Relaxed structures from a DFT study of the reaction O-H* + Ga(NMe2)3 → O-Ga(NMe2)2* + HNMe2 (first ligand exchange) on hydroxylated wurtzite ZnO(0001), with 5.6 bridging OH per nm²

They can include metastable forms and reference structures, such as a clean host or a free molecule. Learned potentials proposed many of the starting structures, and made any amorphous part.

A slab (C4GaH23N2O54Zn48), relaxed in r2SCAN+rVV10 with the first 54 atoms held:
132
Lattice="11.174 0 0 -5.587 9.677 0 0 0 30" pbc="T T F"
H 0.863 1.576 6
H 6.45 1.576 6
H 0.863 4.802 6
H 6.45 4.801 6
H 0.863 8.027 6
H 6.45 8.027 6
O 0.86 1.577 6.964
O 6.447 1.577 6.964
O 3.672 3.197 6.997
O 9.259 3.197 6.997
O 0.86 4.803 6.964
O 6.447 4.803 6.964
O -1.915 6.423 6.997
O 3.672 6.423 6.997
O 0.86 8.028 6.964
O 6.447 8.029 6.964
O -1.915 9.648 6.997
O 3.672 9.649 6.997
Zn 4.475 1.585 7.592
Zn 10.062 1.585 7.592
Zn 1.898 3.19 7.625
Zn 7.486 3.19 7.625
Zn -1.112 4.81 7.592
Zn 4.475 4.81 7.592
Zn -3.689 6.416 7.625
Zn 1.899 6.416 7.625
Zn -1.112 8.036 7.592
Zn 4.475 8.036 7.592
Zn -3.689 9.642 7.625
Zn 1.898 9.642 7.625
O 4.606 1.587 9.586
O 10.193 1.587 9.586
O 1.751 3.179 9.559
O 7.339 3.179 9.559
O -0.981 4.812 9.586
O 4.606 4.812 9.586
O 1.752 6.405 9.559
O 7.339 6.405 9.559
O -0.981 8.038 9.586
O 4.606 8.038 9.586
O -3.836 9.63 9.559
O 1.751 9.63 9.559
Zn 3.638 3.2 10.166
Zn 9.225 3.2 10.166
Zn -1.949 6.425 10.166
Zn 3.638 6.425 10.166
Zn -1.949 9.651 10.166
Zn 3.638 9.651 10.166
Zn 0.864 1.565 10.272
Zn 6.451 1.565 10.272
Zn 0.864 4.791 10.272
Zn 6.451 4.79 10.272
Zn 0.864 8.016 10.272
Zn 6.451 8.016 10.272
O 3.583 3.183 12.14
O 9.179 3.239 12.127
O -1.965 6.386 12.117
O 3.59 6.449 12.145
O -1.984 9.609 12.141
O 3.613 9.672 12.125
O 0.903 1.55 12.238
O 6.448 1.576 12.212
O 0.902 4.802 12.248
O 6.415 4.784 12.199
O 0.887 8.05 12.242
O 6.458 8.014 12.228
Zn 4.546 1.566 12.708
Zn 10.148 1.625 12.669
Zn 4.526 4.812 12.717
Zn -1.03 7.99 12.73
Zn 4.551 8.059 12.725
Zn -1.005 4.812 12.8
Zn 7.395 0.002 12.912
Zn 7.353 3.195 12.897
Zn 1.782 6.432 12.946
Zn 7.389 6.366 12.851
Zn -3.786 9.603 12.928
Zn 1.781 3.176 12.951
O 4.49 1.518 14.641
O 10.158 1.722 14.586
O -0.933 4.811 14.735
O 4.428 4.832 14.651
O -1.037 7.9 14.665
O 4.543 8.145 14.678
O 7.363 6.29 14.788
O 7.451 0.085 14.906
O 7.302 3.205 14.852
O 1.779 3.104 14.982
O 1.791 6.526 14.976
O -3.775 9.513 14.977
Zn 3.709 3.159 15.349
Zn 9.19 3.265 15.324
Zn 9.352 0.123 15.37
Zn 0.742 1.462 15.414
Zn 3.72 6.5 15.356
Zn 6.365 7.85 15.377
Zn 0.763 8.184 15.387
Zn -1.837 9.539 15.353
Zn 6.242 4.786 15.539
Zn -1.954 6.357 15.526
Zn 6.265 1.623 15.56
Zn 0.84 4.817 15.558
O 5.295 3.182 16.679
O 5.354 6.505 16.656
O -0.217 9.543 16.663
O 10.683 0.647 16.861
O -1.703 3.178 17.268
O -1.924 6.209 17.383
H 10.991 0.017 17.521
H -1.268 2.332 17.475
H 5.236 3.168 17.638
N 0.818 4.837 17.572
H 5.397 6.497 17.617
H -0.341 9.353 17.598
H 0.797 6.934 17.749
H 1.126 2.761 17.81
H 2.43 6.214 17.825
H 2.613 3.731 17.88
Ga -1.131 4.797 18.116
C 1.376 6.08 18.115
C 1.547 3.709 18.157
H 1.324 6.084 19.212
H 1.484 3.731 19.253
H -0.679 2.545 19.95
N -1.154 4.59 19.97
H -1.876 6.534 20.25
C -1.261 3.265 20.532
H 8.874 2.889 20.574
C -1.915 5.555 20.732
H -2.981 5.281 20.837
H -0.874 3.243 21.562
H -1.513 5.658 21.751

A slab (C4GaH23N2O54Zn48), relaxed in r2SCAN+rVV10 with the first 54 atoms held:
132
Lattice="11.174 0 0 -5.587 9.677 0 0 0 30" pbc="T T F"
H 0.863 1.576 6
H 6.45 1.576 6
H 0.863 4.802 6
H 6.45 4.802 6
H 0.863 8.027 6
H 6.45 8.027 6
O 0.86 1.577 6.964
O 6.447 1.577 6.964
O 3.672 3.197 6.997
O 9.259 3.197 6.997
O 0.86 4.803 6.964
O 6.447 4.803 6.964
O -1.915 6.423 6.997
O 3.672 6.423 6.997
O 0.86 8.028 6.964
O 6.447 8.029 6.964
O -1.915 9.648 6.997
O 3.672 9.648 6.997
Zn 4.475 1.585 7.592
Zn 10.062 1.585 7.592
Zn 1.898 3.19 7.626
Zn 7.486 3.19 7.626
Zn -1.112 4.81 7.592
Zn 4.475 4.81 7.592
Zn -3.688 6.416 7.626
Zn 1.898 6.416 7.626
Zn -1.112 8.036 7.592
Zn 4.475 8.036 7.592
Zn -3.688 9.642 7.626
Zn 1.898 9.642 7.626
O 4.606 1.587 9.586
O 10.193 1.587 9.586
O 1.752 3.179 9.559
O 7.339 3.179 9.559
O -0.981 4.812 9.586
O 4.606 4.812 9.586
O 1.752 6.405 9.559
O 7.339 6.405 9.559
O -0.981 8.038 9.586
O 4.606 8.038 9.586
O -3.836 9.63 9.559
O 1.752 9.63 9.559
Zn 3.638 3.2 10.166
Zn 9.225 3.2 10.166
Zn -1.949 6.425 10.166
Zn 3.638 6.425 10.166
Zn -1.949 9.651 10.166
Zn 3.638 9.651 10.166
Zn 0.864 1.565 10.272
Zn 6.451 1.565 10.272
Zn 0.864 4.791 10.272
Zn 6.451 4.79 10.272
Zn 0.864 8.016 10.272
Zn 6.451 8.016 10.272
O 3.61 3.168 12.111
O 9.192 3.227 12.143
O 3.589 6.392 12.142
O -1.97 6.452 12.138
O -1.999 9.593 12.114
O 3.579 9.653 12.139
O 0.868 1.565 12.213
O 6.495 1.601 12.226
O 0.887 4.775 12.245
O 6.459 4.81 12.225
O 6.419 8.043 12.206
O 0.897 8.028 12.253
Zn 4.559 1.536 12.651
Zn 10.139 1.589 12.698
Zn -1.026 4.841 12.724
Zn 4.549 4.774 12.716
Zn 4.526 8.029 12.712
Zn -1.008 8.049 12.809
Zn 1.818 3.14 12.911
Zn 7.384 3.219 12.933
Zn 1.782 6.398 12.94
Zn 7.367 6.452 12.859
Zn -3.803 9.63 12.919
Zn 1.775 9.661 12.957
O 4.565 1.425 14.54
O 10.091 1.625 14.631
O 4.426 8.002 14.649
O 4.526 4.682 14.656
O -1.025 4.916 14.679
O 7.328 6.509 14.822
O -0.941 8.034 14.756
O 1.877 3.063 14.899
O -3.851 9.612 14.87
O 7.36 0.056 14.987
O 7.406 3.313 14.965
O 1.788 6.307 14.972
Zn -1.842 3.265 15.341
Zn 3.725 6.324 15.336
Zn -1.97 6.493 15.346
Zn 3.701 9.675 15.348
Zn 3.783 3.015 15.397
Zn 0.791 4.63 15.376
Zn 6.317 4.919 15.424
Zn 6.289 1.692 15.456
Zn 0.85 8.025 15.548
Zn 6.226 8.061 15.532
Zn -1.961 9.634 15.461
Zn 0.695 1.524 15.551
O -0.211 3.268 16.656
O 5.344 6.317 16.669
O 5.285 9.646 16.679
O 5.163 2.665 16.827
O 4.045 0.15 17.296
H 4.779 1.893 17.302
O -1.828 6.715 17.318
H -0.272 3.352 17.612
H 5.231 6.168 17.613
N 0.833 7.943 17.574
H 5.226 9.645 17.639
H 0.645 5.851 17.748
H 6.902 0.309 17.804
H -2.582 6.409 17.83
H 2.326 6.44 17.786
H 2.722 8.892 17.836
C 1.294 6.657 18.102
Ga -1.057 8.318 18.107
C 1.67 9.009 18.141
H 1.275 6.652 19.199
H 1.634 8.995 19.238
N -1.263 8.169 19.944
H -1.034 6.085 20.013
H 3.849 0.521 20.124
C -1.48 6.899 20.59
H -2.552 6.658 20.727
C -1.869 9.262 20.669
H -2.953 9.119 20.829
H -1.029 6.877 21.593
H -1.415 9.378 21.665
